Relaxed crystal structures

Ca5Sn3H (I4/mcm), relaxed in r2SCAN+rVV10:
{"group": "I4/mcm", "cell": {"a": 8.132, "c": 14.877}, "sites": [["Ca", "4c", 0, 0, 0], ["Ca", "16l", 0.162, 0.662, 0.1518], ["Sn", "4a", 0, 0, 0.25], ["Sn", "8h", 0.374, 0.874, 0], ["H", "4b", 0, 0.5, 0.25]]}

MnNiSn4 (I4/mcm), relaxed in r2SCAN+rVV10:
{"group": "I4/mcm", "cell": {"a": 6.376, "c": 11.926}, "sites": [["Ni", "4a", 0, 0, 0.25], ["Mn", "4c", 0, 0, 0], ["Sn", "16l", 0.1653, 0.6653, 0.1354]]}

SrNi4Sn2 (I4/mcm), relaxed in r2SCAN+rVV10:
{"group": "I4/mcm", "cell": {"a": 7.801, "c": 7.697}, "sites": [["Sr", "4a", 0, 0, 0.25], ["Ni", "16l", 0.1346, 0.6346, 0.1616], ["Sn", "8h", 0.3391, 0.8391, 0]]}

NaNi4Sn2 (I4/mcm), relaxed in r2SCAN+rVV10:
{"group": "I4/mcm", "cell": {"a": 7.594, "c": 7.685}, "sites": [["Na", "4a", 0, 0, 0.25], ["Ni", "16l", 0.1381, 0.6381, 0.165], ["Sn", "8h", 0.3397, 0.8397, 0]]}

CaNi5Sn2 (I4/mcm), relaxed in r2SCAN+rVV10:
{"group": "I4/mcm", "cell": {"a": 5.546, "c": 17.075}, "sites": [["Ca", "4d", 0, 0.5, 0], ["Ni", "4a", 0, 0, 0.25], ["Ni", "16l", 0.15, 0.65, 0.1888], ["Sn", "8f", 0, 0, 0.1006]]}

MgNi2Sn4 (I4/mcm), relaxed in r2SCAN+rVV10:
{"group": "I4/mcm", "cell": {"a": 6.895, "c": 12.247}, "sites": [["Mg", "4c", 0, 0, 0], ["Ni", "8h", 0.3681, 0.8681, 0], ["Sn", "16l", 0.1664, 0.6664, 0.1392]]}

LaNi4Sn2 (I4/mcm), relaxed in r2SCAN+rVV10:
{"group": "I4/mcm", "cell": {"a": 7.678, "c": 7.854}, "sites": [["La", "4a", 0, 0, 0.25], ["Ni", "16l", 0.1344, 0.6344, 0.1618], ["Sn", "8h", 0.3381, 0.8381, 0]]}
